Relaxed structures: P63/mmc Sm(0001) on R3m MoS2(0001)

3 cells of Sm(0001) on 4 of MoS2(0001), with [01-10] along [1-210]; the film is strained by +1.0% and +1.0% in the plane and −0.6% along its normal. The learned potential PET-MAD placed the film on the substrate, for up to three pairs of terminations. DFT then relaxed up to 6 Å on each side of the interface, with the rest of the substrate held and the rest of the film rigid, and the same atoms of each slab alone.

The interface (Mo16S32Sm12), relaxed in r2SCAN+rVV10:
60
Lattice="6.3551 0 0 -3.1776 5.5037 0 0 0 46.08" pbc="T T F"
S 1.587 0.926 6.844
S 4.764 0.926 6.844
S -0.002 3.678 6.844
S 3.175 3.678 6.844
Mo -0.002 0.008 8.399
Mo 3.175 0.008 8.399
Mo -1.591 2.76 8.399
Mo 1.586 2.76 8.399
S 1.587 0.927 9.953
S 4.764 0.927 9.953
S -0.002 3.679 9.953
S 3.176 3.679 9.953
S 0 0 12.988
S 3.178 0 12.988
S -1.589 2.752 12.988
S 1.589 2.752 12.988
Mo 0 1.835 14.542
Mo 3.178 1.835 14.542
Mo -1.589 4.586 14.542
Mo 1.589 4.586 14.542
S 0 0 16.097
S 3.178 0 16.097
S -1.589 2.752 16.097
S 1.589 2.752 16.097
S 0 1.835 19.19
S 3.178 1.835 19.19
S -1.589 4.586 19.19
S 1.589 4.586 19.19
Mo 1.589 0.917 20.745
Mo 4.766 0.917 20.745
Mo 0 3.669 20.745
Mo 3.178 3.669 20.745
S 0 1.835 22.3
S 3.178 1.835 22.3
S -1.589 4.586 22.3
S 1.589 4.586 22.3
S 3.186 3.668 25.331
S 1.613 0.898 25.384
S 4.751 0.912 25.378
S 0.012 3.691 25.378
Mo -1.593 2.768 26.894
Mo 1.616 2.759 26.893
Mo 3.17 5.481 26.895
Mo 0.017 5.499 26.965
S 3.183 3.666 28.459
S 1.557 0.932 28.552
S 4.81 0.947 28.569
S 0.016 3.621 28.567
Sm 3.192 0 30.722
Sm 0.014 1.833 30.883
Sm 3.202 3.68 31.224
Sm 1.141 0.091 33.833
Sm 4.298 1.716 33.813
Sm 0.946 3.676 33.808
Sm 0.002 1.817 36.761
Sm 3.18 3.652 36.761
Sm 0.002 5.486 36.761
Sm 2.121 1.812 39.523
Sm -1.057 3.646 39.523
Sm 2.121 5.481 39.523

The strained slab of P63/mmc Sm(0001) alone (Sm12), relaxed in r2SCAN+rVV10:
12
Lattice="6.3551 0 0 -3.1776 5.5037 0 0 0 21.6" pbc="T T F"
Sm 3.218 0.004 6.48
Sm 0.041 1.838 6.481
Sm 3.218 3.673 6.48
Sm 1.111 0.021 9.266
Sm 4.288 1.855 9.266
Sm 1.111 3.69 9.267
Sm 3.229 0.007 12.235
Sm 0.051 1.842 12.235
Sm 3.229 3.676 12.235
Sm 5.347 0.002 14.997
Sm 2.169 1.836 14.997
Sm -1.008 3.671 14.997
